Relaxed structures from a DFT study of an ordered monolayer of the thiol C8H18S (R-SH → RS* + H*, R = octyl, H* on a surface anion) on bare GaN(10-10)

They can include metastable forms, forms that only their symmetry keeps from distorting, and reference structures, such as a clean host or a free molecule. Many lattices were held, and may come from another functional. Learned potentials proposed many of the starting structures, and made any amorphous part.

A slab (16 C, 24 Ga, 36 H, 24 N and 2 S atoms), relaxed in rev-vdW-DF2 with the first 24 atoms held:
102
Lattice="8.3763 4.5474 0 -2.4687 4.5474 0 0 0 42" pbc="T T F"
N 0.464 2.475 1
N 3.256 3.991 1
N 6.048 5.507 1
Ga 1.319 0.9 1.248
Ga 4.111 2.416 1.248
Ga 6.903 3.932 1.248
Ga -1.228 2.262 1.797
Ga 1.564 3.777 1.797
Ga 4.356 5.293 1.797
N -2.155 3.97 1.881
N 0.637 5.486 1.881
N 3.429 7.002 1.881
N -0.935 1.723 3.729
N 1.857 3.239 3.729
N 4.649 4.754 3.729
Ga -0.011 0.02 3.779
Ga 2.781 1.536 3.779
Ga 5.573 3.052 3.779
Ga 0.163 3.03 4.622
Ga 2.955 4.546 4.622
N -0.769 4.747 4.649
Ga 5.747 6.062 4.622
N 2.023 6.263 4.649
N 4.815 7.778 4.649
Ga 1.394 0.769 6.505
Ga 4.193 2.284 6.522
N 0.483 2.49 6.476
Ga 6.969 3.787 6.514
N 3.251 3.999 6.527
N 6.024 5.495 6.481
Ga 7.14 6.822 7.347
N -2.156 3.991 7.399
Ga 1.55 3.789 7.451
Ga 4.351 5.313 7.473
N 0.622 5.511 7.453
N 3.408 7.027 7.459
N -0.912 1.699 9.144
Ga 2.789 1.537 9.284
Ga 5.85 9.057 9.264
N 1.825 3.226 9.352
N 4.669 4.76 9.369
Ga 3.182 7.613 9.351
Ga 5.796 6.176 10.15
Ga 0.076 2.99 10.194
N -0.772 4.739 10.163
N 2.033 6.256 10.18
N 4.842 7.784 10.224
Ga 2.953 4.534 10.288
H -0.969 5.022 11.134
H 1.853 6.593 11.142
S -0.864 1.87 12.091
S 3.047 3.873 12.454
H 3.975 6.142 12.453
H 5.927 8.148 12.63
C -1.652 3.097 13.205
H -0.365 4.855 13.168
C 3.778 5.382 13.23
H 4.755 5.09 13.653
C -0.736 4.104 13.892
H 1.901 6.245 13.855
H 6.234 7.018 13.97
H 6.19 3.411 14.157
H 0.163 3.606 14.296
C 2.873 5.975 14.304
H -0.006 0.624 14.599
H 1.929 2.182 14.933
C 3.503 7.212 14.947
C -1.517 4.8 15.013
H 2.665 5.212 15.077
H 4.482 6.943 15.389
H 4.128 3.595 15.597
C 1.68 1.412 15.689
H -1.789 4.044 15.777
H 6 5.27 15.898
C 5.104 3.305 16.029
H 0.177 5.61 16.102
H -0.143 2.34 16.389
C 5.771 4.516 16.679
C 0.835 2.029 16.806
H 1.695 4.013 16.76
H 2.407 7.099 16.809
H 6.753 4.214 17.091
H 3.964 5.487 17.375
C 1.484 3.221 17.505
H 0.603 1.249 17.558
H 5.865 7.115 17.655
C 4.941 5.167 17.784
H 2.468 2.922 17.914
H -0.359 4.096 18.217
C 5.64 6.361 18.433
C 0.624 3.799 18.629
H 4.708 4.413 18.561
H 1.49 5.801 18.61
H 6.621 6.035 18.827
H 3.839 7.338 19.187
C 1.273 4.992 19.328
H 0.415 3.003 19.369
C 4.824 7.003 19.554
H 2.229 4.707 19.797
H 5.338 7.879 19.981
H 0.622 5.408 20.114
H 4.645 6.287 20.372

A slab (16 C, 24 Ga, 36 H, 24 N and 2 S atoms), relaxed in rev-vdW-DF2 with the first 24 atoms held:
102
Lattice="-8.053 1.5158 0 -0.3234 -6.0632 0 0 0 42" pbc="T T F"
N -2.652 -5.104 1
N -7.912 -2.072 1
N -5.12 -0.557 1
Ga -7.057 -3.647 1.248
Ga -4.265 -2.131 1.248
Ga -1.473 -0.616 1.248
Ga -1.551 -3.802 1.797
Ga -6.812 -0.77 1.797
Ga -4.02 0.746 1.797
N -5.271 -3.609 1.881
N -2.479 -2.093 1.881
N -7.74 0.939 1.881
N -1.259 -4.341 3.729
N -6.519 -1.309 3.729
N -3.727 0.207 3.729
Ga -0.334 -6.043 3.779
Ga -5.595 -3.012 3.779
Ga -2.803 -1.496 3.779
Ga -2.953 -4.549 4.622
N -6.677 -4.348 4.649
N -3.885 -2.832 4.649
Ga -8.214 -1.517 4.622
N -1.093 -1.316 4.649
Ga -5.422 -0.001 4.622
N -2.655 -5.094 6.523
Ga -6.983 -3.782 6.514
Ga -4.189 -2.271 6.51
N -7.93 -2.073 6.485
Ga -1.402 -0.746 6.514
N -5.108 -0.55 6.478
N -5.267 -3.593 7.416
Ga -6.823 -0.743 7.367
Ga -4.035 0.753 7.447
N -7.767 0.972 7.432
Ga -1.551 -3.787 7.462
N -2.491 -2.068 7.455
N -6.492 -1.326 9.158
Ga -8.323 -4.51 9.319
Ga -5.624 -3.065 9.275
Ga -2.804 -1.502 9.29
N -3.751 0.188 9.346
N -1.246 -4.323 9.369
N -6.678 -4.316 10.203
N -3.884 -2.841 10.177
Ga -8.101 -1.5 10.205
N -1.072 -1.346 10.181
Ga -5.55 0.063 10.175
Ga -2.97 -4.567 10.278
H -4.105 -2.549 11.141
H -1.236 -0.974 11.132
S -6.548 -1.228 12.092
S -2.859 -5.236 12.439
H -1.908 -2.983 12.461
H -8.068 0.54 12.768
H -6.269 -4.389 13.145
C -2.171 -3.723 13.238
C -7.271 -0.029 13.274
H -1.226 -4.016 13.725
H -4.019 -2.705 13.734
C -6.288 0.952 13.908
H -7.743 -0.648 14.055
C -3.12 -3.091 14.252
H -2.068 -1.205 14.304
H -5.391 0.424 14.28
H -8.286 -3.985 14.674
H -3.479 -3.869 14.951
H -6.278 -2.504 15.011
C -2.422 -1.968 15.021
C -7.332 -4.398 15.057
H -1.516 -2.379 15.51
H -4.18 -0.849 15.611
C -6.555 -3.281 15.75
H -7.305 0.913 15.816
H -2.482 -5.5 16.082
H -5.602 -3.678 16.148
C -3.279 -1.284 16.083
H -0.268 -3.786 16.478
H -3.645 -2.033 16.811
C -2.502 -0.191 16.817
C -7.37 -2.663 16.888
H -6.367 -0.742 16.968
H -1.578 -0.629 17.244
H -4.533 -5.117 17.514
H -7.666 -3.463 17.594
C -6.661 -1.554 17.662
H -2.455 -3.733 17.884
C -3.283 0.503 17.93
H -5.715 -1.943 18.082
H -0.404 -2.097 18.37
C -2.793 -4.474 18.634
H -3.615 -0.249 18.672
C -7.513 -0.974 18.793
H -6.495 0.953 18.918
H -1.87 -4.924 19.046
H -4.48 -3.296 19.362
H -7.808 -1.79 19.479
C -6.804 0.127 19.58
C -3.559 -3.764 19.749
H -5.893 -0.258 20.067
H -2.952 -2.973 20.218
H -7.452 0.549 20.364
H -3.858 -4.472 20.54

A slab (16 C, 24 Ga, 36 H, 24 N and 2 S atoms), relaxed in rev-vdW-DF2 with the first 24 atoms held:
102
Lattice="8.3763 4.5474 0 -2.4687 4.5474 0 0 0 42" pbc="T T F"
N 0.464 2.475 1
N 3.256 3.991 1
N 6.048 5.507 1
Ga 1.319 0.9 1.248
Ga 4.111 2.416 1.248
Ga 6.903 3.932 1.248
Ga -1.228 2.262 1.797
Ga 1.564 3.777 1.797
Ga 4.356 5.293 1.797
N -2.155 3.97 1.881
N 0.637 5.486 1.881
N 3.429 7.002 1.881
N -0.935 1.723 3.729
N 1.857 3.239 3.729
N 4.649 4.754 3.729
Ga -0.011 0.02 3.779
Ga 2.781 1.536 3.779
Ga 5.573 3.052 3.779
Ga 0.163 3.03 4.622
Ga 2.955 4.546 4.622
N -0.769 4.747 4.649
Ga 5.747 6.062 4.622
N 2.023 6.263 4.649
N 4.815 7.778 4.649
Ga 1.394 0.765 6.515
Ga 4.183 2.275 6.516
N 0.452 2.476 6.509
Ga 6.979 3.798 6.51
N 3.244 3.989 6.49
N 6.062 5.519 6.489
Ga 1.546 3.792 7.429
N -2.168 3.995 7.449
Ga 4.355 5.315 7.38
N 0.614 5.508 7.439
N 3.426 7.028 7.418
Ga 7.137 6.822 7.457
N 4.676 4.743 9.217
Ga -0.001 0.017 9.286
N 1.861 3.227 9.314
Ga 0.372 6.087 9.325
N 7.431 6.263 9.338
Ga 3.077 7.554 9.298
Ga 2.934 4.675 10.004
N -0.749 4.726 10.172
N 2.029 6.268 10.202
N 4.83 7.765 10.16
Ga 0.173 3.011 10.286
Ga 5.718 6.039 10.26
H -0.923 5.079 11.131
H 4.586 8.067 11.118
S 5.171 4.934 12.171
H 1.672 4.483 12.301
S 0.473 2.348 12.436
C 1.56 3.699 13.073
H 2.561 3.272 13.255
H 5.892 7.829 13.252
C 5.727 5.721 13.726
H 6.815 5.573 13.778
H 4.314 7.363 13.941
C 5.403 7.183 14.006
H -0.014 4.745 14.105
H 2.059 6.203 14.056
C 0.99 4.34 14.333
H 5.271 5.088 14.507
C 1.889 5.461 14.862
H 0.851 3.569 15.114
H 2.887 5.048 15.113
H 0.285 0.563 15.203
H -1.351 2.735 15.42
C 5.944 7.512 15.405
H 2.773 2.023 15.827
H 4.859 3.455 15.818
H 7.126 4.625 15.939
C 5.736 8.938 15.91
C 1.299 6.159 16.088
H 5.48 6.816 16.131
C 4.653 2.732 16.631
H 1.12 5.413 16.888
H 3.17 6.863 16.919
H 0.695 2.185 17.187
H -0.966 4.347 17.28
C -2.046 4.588 17.306
H 3.071 3.908 17.524
H 5.195 5.276 17.554
C 4.045 3.471 17.823
C 0.232 1.446 17.872
H -0.846 1.692 17.898
H 5.875 8.4 17.999
C 4.947 4.576 18.373
H 3.817 2.748 18.63
H 5.91 4.133 18.693
H 1.902 1.369 19.241
H 1.098 3.779 19.174
H 3.367 5.812 19.234
C 0.825 1.618 19.271
C 4.321 5.346 19.535
C 0.636 3.025 19.833
H -0.434 3.276 19.922
H 4.987 6.148 19.896
H 0.363 0.88 19.953
H 4.109 4.678 20.385
H 1.091 3.13 20.831

A slab (8 C, 16 Ga, 18 H, 16 N and 1 S atoms), relaxed in rev-vdW-DF2 with the first 16 atoms held:
59
Lattice="5.5842 3.0316 0 -2.4687 4.5474 0 0 0 42" pbc="T T F"
N 0.464 2.475 1
N 3.256 3.991 1
Ga 1.319 0.9 1.248
Ga 4.111 2.416 1.248
Ga -1.228 2.262 1.797
Ga 1.564 3.777 1.797
N -2.155 3.97 1.881
N 0.637 5.486 1.881
N -0.935 1.723 3.729
N 1.857 3.239 3.729
Ga -0.011 0.02 3.779
Ga 2.781 1.536 3.779
Ga 0.163 3.03 4.622
Ga 2.955 4.546 4.622
N -0.769 4.747 4.649
N 2.023 6.263 4.649
Ga 1.395 0.76 6.519
Ga 4.187 2.277 6.515
N 0.461 2.479 6.499
N 3.256 3.993 6.491
Ga 1.563 3.8 7.41
Ga 4.336 5.309 7.414
N 0.63 5.513 7.437
N 3.409 7.025 7.438
Ga 0.035 0.02 9.323
N 1.877 3.225 9.286
N 4.64 4.736 9.292
Ga 0.292 6.037 9.322
Ga 0.1 3.151 9.969
N -0.771 4.749 10.218
N 2.035 6.247 10.16
Ga 2.95 4.528 10.273
H 1.857 6.572 11.127
H 0.374 1.776 12.221
S 3.162 3.914 12.423
H 3.788 6.28 12.4
C 4.034 5.42 13.044
C -0.041 2.205 13.163
H 0.43 3.196 13.292
H -0.16 5.258 13.583
H 3.596 5.629 14.034
H -0.106 0.307 14.204
C 0.362 1.301 14.329
C 1.873 1.163 14.496
H 2.324 2.169 14.565
H 1.76 4.312 15.014
H -0.067 1.727 15.257
H -0.626 3.886 15.674
C -0.192 4.903 15.729
C 1.323 4.805 15.904
H 1.751 5.827 15.926
H 3.726 3.494 16.433
H -0.636 5.371 16.631
H 1.326 3.036 17.144
C 1.752 4.056 17.165
C 3.271 3.979 17.313
H 3.712 4.987 17.399
H 1.314 4.553 18.051
H 3.57 3.404 18.204

A slab (8 C, 16 Ga, 18 H, 16 N and 1 S atoms), relaxed in rev-vdW-DF2 with the first 16 atoms held:
59
Lattice="5.5842 3.0316 0 -2.4687 4.5474 0 0 0 42" pbc="T T F"
N 0.464 2.475 1
N 3.256 3.991 1
Ga 1.319 0.9 1.248
Ga 4.111 2.416 1.248
Ga -1.228 2.262 1.797
Ga 1.564 3.777 1.797
N -2.155 3.97 1.881
N 0.637 5.486 1.881
N -0.935 1.723 3.729
N 1.857 3.239 3.729
Ga -0.011 0.02 3.779
Ga 2.781 1.536 3.779
Ga 0.163 3.03 4.622
Ga 2.955 4.546 4.622
N -0.769 4.747 4.649
N 2.023 6.263 4.649
Ga 1.395 0.76 6.52
Ga 4.187 2.277 6.514
N 0.46 2.479 6.503
N 3.257 3.992 6.491
Ga 1.565 3.802 7.411
Ga 4.335 5.307 7.417
N 0.63 5.514 7.434
N 3.409 7.024 7.438
N 1.884 3.231 9.286
Ga -2.433 4.562 9.324
N 4.643 4.732 9.302
Ga 0.298 6.043 9.32
Ga 0.102 3.156 9.952
N -0.768 4.752 10.21
N 2.041 6.238 10.157
Ga 2.959 4.532 10.289
H 1.835 6.568 11.119
H -0.175 1.61 12.448
S 3.138 3.748 12.394
H -1.501 3.739 12.591
C 4.529 4.707 13.119
C -1.366 3.121 13.499
H 0.718 3.626 13.811
H 1.983 1.252 13.898
H 4.8 4.133 14.02
H 3.259 6.185 14.05
C -0.238 3.697 14.361
C -0.448 5.148 14.792
H 1.629 5.532 15.226
H 1.04 0.702 15.297
H -0.119 3.066 15.263
H 2.859 3.197 15.305
C 0.651 5.639 15.733
C 2.944 2.539 16.192
H 5.042 2.905 16.552
H 0.698 4.975 16.618
H 3.847 5.155 16.636
H 1.981 2.639 16.732
C 4.082 3.033 17.087
C 3.922 4.491 17.513
H 4.151 2.388 17.982
H -0.81 1.803 18.122
H 3.005 4.634 18.108

A slab (8 C, 16 Ga, 18 H, 16 N and 1 S atoms), relaxed in rev-vdW-DF2 with the first 16 atoms held:
59
Lattice="5.5842 3.0316 0 -2.4687 4.5474 0 0 0 42" pbc="T T F"
N 0.464 2.475 1
N 3.256 3.991 1
Ga 1.319 0.9 1.248
Ga 4.111 2.416 1.248
Ga -1.228 2.262 1.797
Ga 1.564 3.777 1.797
N -2.155 3.97 1.881
N 0.637 5.486 1.881
N -0.935 1.723 3.729
N 1.857 3.239 3.729
Ga -0.011 0.02 3.779
Ga 2.781 1.536 3.779
Ga 0.163 3.03 4.622
Ga 2.955 4.546 4.622
N -0.769 4.747 4.649
N 2.023 6.263 4.649
Ga 1.383 0.761 6.513
Ga 4.197 2.28 6.518
N 0.437 2.467 6.491
N 3.28 4.007 6.497
Ga 1.554 3.792 7.356
N 0.62 5.5 7.403
Ga -1.235 2.284 7.478
N -2.163 4.006 7.469
N 1.864 3.21 9.159
Ga 0.378 6.088 9.264
N -0.925 1.721 9.432
Ga 3.061 7.542 9.358
Ga 0.24 3.085 10.202
Ga 2.836 4.571 10.169
N -0.76 4.749 10.176
N 2.003 6.247 10.212
H -0.891 5.061 11.149
S 1.709 3.358 12.134
H 0.936 5.638 12.298
C 1.23 4.882 13.04
H 3.336 5.344 13.176
H 4.73 2.955 13.404
H 0.381 4.658 13.706
C 2.437 5.395 13.823
C 2.262 6.841 14.292
H 0.403 1.746 14.637
H 2.644 4.731 14.681
H 3.739 2.423 14.766
H -1.24 3.941 14.858
C -2.226 4.232 15.27
C 0.249 1.181 15.579
H -0.746 1.483 15.958
H 1.34 3.658 15.992
H 2.32 1.317 16.196
H 3.25 6.689 16.211
C 1.321 1.586 16.591
C 1.294 3.076 16.931
H 0.322 3.327 17.393
H 3.415 3.286 17.4
H 1.194 0.997 17.521
C 2.434 3.502 17.856
H 2.397 4.581 18.076
H 2.39 2.962 18.816

A slab (16 C, 40 Ga, 36 H, 40 N and 2 S atoms), relaxed in rev-vdW-DF2 with the first 40 atoms held:
134
Lattice="-2.1454 10.6106 0 -8.053 1.5158 0 0 0 42" pbc="T T F"
N -2.328 0.959 1
N -7.589 3.991 1
N -4.797 5.507 1
N -2.005 7.022 1
N -7.266 10.054 1
Ga -6.734 2.416 1.248
Ga -3.942 3.932 1.248
Ga -1.15 5.448 1.248
Ga -6.411 8.479 1.248
Ga -3.619 9.995 1.248
Ga -1.228 2.262 1.797
Ga -6.489 5.293 1.797
Ga -3.697 6.809 1.797
Ga -8.957 9.841 1.797
Ga -6.165 11.357 1.797
N -4.948 2.455 1.881
N -2.155 3.97 1.881
N -7.416 7.002 1.881
N -4.624 8.518 1.881
N -9.885 11.549 1.881
N -0.935 1.723 3.729
N -6.196 4.754 3.729
N -3.404 6.27 3.729
N -8.665 9.302 3.729
N -5.873 10.818 3.729
Ga -0.011 0.02 3.779
Ga -5.272 3.052 3.779
Ga -2.48 4.567 3.779
Ga -7.74 7.599 3.779
Ga -4.948 9.115 3.779
Ga -2.63 1.514 4.622
N -6.354 1.715 4.649
N -3.561 3.231 4.649
Ga -7.89 4.546 4.622
Ga -5.098 6.062 4.622
N -8.822 6.263 4.649
Ga -2.306 7.578 4.622
N -6.03 7.778 4.649
N -3.238 9.294 4.649
Ga -7.567 10.609 4.622
N -2.331 0.957 6.489
Ga -6.651 2.272 6.524
Ga -3.871 3.797 6.511
N -7.582 3.995 6.511
N -4.805 5.508 6.48
Ga -9.118 6.818 6.524
N -1.998 7.021 6.482
Ga -6.342 8.342 6.523
Ga -3.541 9.856 6.513
N -7.277 10.063 6.517
Ga -4.02 0.773 7.421
Ga -1.248 2.271 7.404
N -2.175 3.979 7.42
Ga -6.487 5.332 7.418
Ga -3.708 6.837 7.376
N -4.636 8.554 7.425
Ga -8.984 9.837 7.436
N -9.899 11.564 7.437
N -4.951 2.489 7.453
N -7.43 7.034 7.451
N -3.39 6.25 9.182
Ga -8.016 1.524 9.314
N -0.936 1.698 9.273
Ga -5.28 3.007 9.343
Ga -2.435 4.57 9.286
N -6.144 4.75 9.35
Ga -4.976 9.068 9.312
N -5.852 10.817 9.308
Ga -7.703 7.562 9.403
N -8.693 9.259 9.359
Ga -7.954 4.67 9.953
Ga -7.64 10.723 9.974
Ga -5.077 6.204 10.109
N -3.223 9.27 10.139
N -6.355 1.716 10.222
N -3.537 3.221 10.182
N -8.834 6.253 10.19
N -6.017 7.791 10.226
Ga -2.604 1.501 10.281
Ga -2.369 7.522 10.252
H -3.419 9.59 11.106
H -3.677 3.525 11.158
H -8.084 3.259 11.75
S -3.261 6.788 12.265
H -8.32 8.412 12.3
S -2.206 0.867 12.426
H -1.708 4.91 12.395
C -0.582 1.683 12.714
H -5.922 3.255 12.868
C -1.944 5.766 13.045
H -0.75 2.708 13.083
H -9.72 12.011 13.246
C -8.746 8.123 13.282
H -5.988 8.539 13.347
H -7.371 6.468 13.539
C -7.741 2.411 13.664
H -9.022 9.059 13.802
C -6.399 3.122 13.861
H -3.615 3.203 13.974
H -2.371 5.409 13.995
C -7.668 7.389 14.08
H -6.576 4.138 14.265
C -6.431 8.257 14.322
H -5.242 1.363 14.37
H -3.739 8.816 14.527
H -0.2 0.762 14.634
H -5.031 6.649 14.664
C -5.435 2.373 14.782
H -6.741 9.202 14.812
C -4.106 3.105 14.963
H -1.325 3.24 15.122
H -8.087 7.063 15.052
C -5.373 7.567 15.182
H -4.303 4.136 15.321
C -4.162 8.451 15.482
H -2.946 1.381 15.558
H -9.462 10.499 15.613
H -2.753 6.833 15.718
H -5.912 2.223 15.769
C -3.148 2.405 15.927
H -4.493 9.349 16.039
C -1.823 3.149 16.105
H -5.831 7.233 16.134
C -3.069 7.734 16.276
H -2.028 4.185 16.437
C -1.852 8.616 16.553
H -0.669 1.431 16.801
H -3.639 2.29 16.913
C -0.876 2.473 17.097
H -9.12 9.589 17.103
H -7.964 4.516 17.162
H -3.489 7.367 17.231
H -2.13 9.499 17.152
H -1.314 2.447 18.108

A slab (16 C, 40 Ga, 36 H, 40 N and 2 S atoms), relaxed in rev-vdW-DF2 with the first 40 atoms held:
134
Lattice="-2.1454 10.6106 0 -8.053 1.5158 0 0 0 42" pbc="T T F"
N -2.328 0.959 1
N -7.589 3.991 1
N -4.797 5.507 1
N -2.005 7.022 1
N -7.266 10.054 1
Ga -6.734 2.416 1.248
Ga -3.942 3.932 1.248
Ga -1.15 5.448 1.248
Ga -6.411 8.479 1.248
Ga -3.619 9.995 1.248
Ga -1.228 2.262 1.797
Ga -6.489 5.293 1.797
Ga -3.697 6.809 1.797
Ga -8.957 9.841 1.797
Ga -6.165 11.357 1.797
N -4.948 2.455 1.881
N -2.155 3.97 1.881
N -7.416 7.002 1.881
N -4.624 8.518 1.881
N -9.885 11.549 1.881
N -0.935 1.723 3.729
N -6.196 4.754 3.729
N -3.404 6.27 3.729
N -8.665 9.302 3.729
N -5.873 10.818 3.729
Ga -0.011 0.02 3.779
Ga -5.272 3.052 3.779
Ga -2.48 4.567 3.779
Ga -7.74 7.599 3.779
Ga -4.948 9.115 3.779
Ga -2.63 1.514 4.622
N -6.354 1.715 4.649
N -3.561 3.231 4.649
Ga -7.89 4.546 4.622
Ga -5.098 6.062 4.622
N -8.822 6.263 4.649
Ga -2.306 7.578 4.622
N -6.03 7.778 4.649
N -3.238 9.294 4.649
Ga -7.567 10.609 4.622
N -2.319 0.958 6.476
Ga -6.666 2.275 6.527
Ga -3.866 3.794 6.512
N -7.599 4 6.526
N -4.801 5.505 6.487
Ga -9.121 6.818 6.526
N -1.989 7.028 6.506
Ga -6.344 8.345 6.51
Ga -3.533 9.85 6.52
N -7.282 10.055 6.484
Ga -4.033 0.773 7.363
Ga -1.258 2.255 7.437
N -4.955 2.493 7.427
N -2.173 3.979 7.445
Ga -6.485 5.326 7.425
Ga -3.705 6.818 7.391
N -4.641 8.522 7.409
Ga -8.961 9.879 7.444
N -7.423 7.039 7.457
N -9.905 11.582 7.456
N -3.394 6.245 9.244
N -5.858 10.791 9.153
Ga -5.313 3.001 9.31
Ga -2.43 4.558 9.32
N -6.164 4.761 9.322
Ga -7.766 7.563 9.346
Ga -4.897 9.112 9.266
N -0.979 1.675 9.38
N -8.63 9.303 9.38
Ga -10.179 12.1 9.414
Ga -7.96 4.652 9.971
Ga -2.392 7.688 10.014
Ga -2.73 1.449 10.225
N -6.349 1.729 10.214
N -3.557 3.208 10.184
N -8.823 6.254 10.22
N -6.016 7.772 10.17
N -3.267 9.288 10.214
Ga -7.53 10.741 10.159
Ga -5.054 6.08 10.264
H -3.741 3.528 11.149
H -6.144 8.117 11.133
S -5.966 10.916 12.125
S -4.196 5.752 12.342
H -5.203 2.279 12.446
H -7.228 5.982 12.476
H -8.768 10.832 12.642
C -4.905 1.439 13.092
H -5.457 7.683 13.11
C -5.391 6.626 13.427
C -6.768 5.975 13.484
C -8.292 11.278 13.537
H -7.457 2.384 13.567
H -1.49 4.388 13.592
H -2.986 9.431 13.661
H -6.653 4.913 13.77
H -4.324 1.819 13.947
H -7.879 7.724 14.123
C -7.191 1.542 14.235
H -7.999 10.439 14.194
H -4.923 6.63 14.425
C -7.716 6.68 14.457
C -1.011 4.453 14.588
C -2.545 9.844 14.59
H -1.786 0.893 14.686
H -3.802 4.299 14.803
H -0.837 3.412 14.924
H -5.303 9.423 14.863
H -6.759 1.986 15.152
H -2.183 6.166 15.197
H -2.26 8.974 15.215
C -3.598 10.668 15.333
H -7.238 6.747 15.454
C -1.963 5.144 15.565
C -3.275 4.387 15.774
C -4.813 9.843 15.763
H -4.062 0.873 15.975
H -6.089 4.32 15.98
H -3.052 3.352 16.098
H -0.992 0.522 16.227
H -7.55 9.331 16.169
H -4.469 8.976 16.361
H -1.455 5.271 16.541
H -4.371 6.098 16.522
C -5.841 10.631 16.576
C -4.201 5.041 16.802
C -5.544 4.323 16.938
C -7.026 9.777 17.03
H -5.401 3.272 17.24
H -5.344 11.076 17.459
H -7.761 10.368 17.6
H -6.191 4.803 17.689
H -6.691 8.947 17.674
H -3.691 5.069 17.782

A slab (16 C, 40 Ga, 36 H, 40 N and 2 S atoms), relaxed in rev-vdW-DF2 with the first 40 atoms held:
134
Lattice="-2.1454 10.6106 0 -8.053 1.5158 0 0 0 42" pbc="T T F"
N -2.328 0.959 1
N -7.589 3.991 1
N -4.797 5.507 1
N -2.005 7.022 1
N -7.266 10.054 1
Ga -6.734 2.416 1.248
Ga -3.942 3.932 1.248
Ga -1.15 5.448 1.248
Ga -6.411 8.479 1.248
Ga -3.619 9.995 1.248
Ga -1.228 2.262 1.797
Ga -6.489 5.293 1.797
Ga -3.697 6.809 1.797
Ga -8.957 9.841 1.797
Ga -6.165 11.357 1.797
N -4.948 2.455 1.881
N -2.155 3.97 1.881
N -7.416 7.002 1.881
N -4.624 8.518 1.881
N -9.885 11.549 1.881
N -0.935 1.723 3.729
N -6.196 4.754 3.729
N -3.404 6.27 3.729
N -8.665 9.302 3.729
N -5.873 10.818 3.729
Ga -0.011 0.02 3.779
Ga -5.272 3.052 3.779
Ga -2.48 4.567 3.779
Ga -7.74 7.599 3.779
Ga -4.948 9.115 3.779
Ga -2.63 1.514 4.622
N -6.354 1.715 4.649
N -3.561 3.231 4.649
Ga -7.89 4.546 4.622
Ga -5.098 6.062 4.622
N -8.822 6.263 4.649
Ga -2.306 7.578 4.622
N -6.03 7.778 4.649
N -3.238 9.294 4.649
Ga -7.567 10.609 4.622
N -2.322 0.96 6.478
Ga -6.66 2.27 6.529
Ga -3.874 3.797 6.509
N -7.59 3.995 6.532
N -4.809 5.506 6.481
Ga -9.113 6.822 6.524
N -1.979 7.032 6.488
Ga -6.347 8.34 6.521
Ga -3.536 9.856 6.512
N -7.294 10.052 6.498
Ga -4.038 0.768 7.366
Ga -1.253 2.258 7.424
N -4.957 2.492 7.439
N -2.169 3.97 7.417
Ga -6.49 5.341 7.437
Ga -3.696 6.834 7.353
N -4.625 8.542 7.402
N -7.437 7.042 7.466
Ga -8.968 9.845 7.486
N -9.907 11.567 7.467
N -3.372 6.251 9.149
N -5.866 10.794 9.165
Ga -5.313 3.003 9.324
Ga -2.422 4.571 9.266
Ga -4.993 9.06 9.264
Ga -7.992 1.512 9.358
N -0.967 1.673 9.377
N -6.154 4.757 9.361
Ga -7.706 7.58 9.431
N -8.674 9.297 9.443
Ga -7.962 4.672 9.985
Ga -5.049 6.195 10.143
Ga -2.733 1.48 10.192
N -6.346 1.722 10.242
N -3.548 3.234 10.159
N -8.843 6.26 10.217
Ga -2.389 7.517 10.227
N -6.006 7.792 10.205
N -3.248 9.268 10.193
Ga -7.534 10.718 10.183
H -3.678 3.571 11.124
H -3.45 9.559 11.161
S -3.497 6.324 12.114
S -5.897 11.015 12.134
H -4.967 2.488 12.428
H -4.909 8.266 12.488
H -6.329 6.24 12.59
H -8.667 11.205 12.774
C -4.692 1.658 13.097
C -4.603 7.41 13.107
C -5.841 6.612 13.512
H -8.573 6.29 13.609
C -8.11 11.62 13.635
H -7.074 2.867 13.723
H -7.128 8.335 13.693
H -2.798 10.058 13.823
H -4.043 2.034 13.905
H -4.038 7.765 13.983
H -5.544 5.723 14.098
C -6.872 7.436 14.286
H -7.855 10.77 14.293
C -6.884 1.988 14.37
C -8.142 6.63 14.571
C -2.306 10.426 14.746
H -2.834 4.67 14.752
H -1.467 6.772 14.755
H -1.384 1.601 14.855
H -5.079 10.243 15.034
H -7.872 5.716 15.137
H -6.432 7.796 15.237
H -6.385 2.369 15.282
C -9.205 7.406 15.349
H -2.104 9.529 15.364
C -1.128 0.733 15.495
C -2.381 5.045 15.691
H -3.774 6.683 15.923
C -4.553 10.627 15.929
H -5.117 4.508 15.961
H -3.673 1.762 16.135
H -2.06 4.151 16.26
H -8.763 7.803 16.285
H -0.621 1.15 16.387
H -7.309 10.321 16.387
C -3.439 5.8 16.498
H -4.28 9.737 16.53
C -3.362 0.893 16.744
C -4.648 4.937 16.863
C -6.742 10.746 17.232
H -5.418 5.52 17.395
H -2.978 6.197 17.421
H -4.353 4.095 17.512
H -2.819 1.313 17.611
H -7.424 11.399 17.8
H -6.456 9.907 17.888
